Relaxed crystal structures

In8Sb7As (F-43m), relaxed in r2SCAN:
{"group": "F-43m", "cell": {"a": 13.006}, "sites": [["In", "16e", 0.1204, 0.1204, 0.1204], ["In", "16e", 0.6253, 0.6253, 0.6253], ["As", "4a", 0, 0, 0], ["Sb", "4b", 0.5, 0.5, 0.5], ["Sb", "24g", 0.4994, 0.25, 0.25]]}
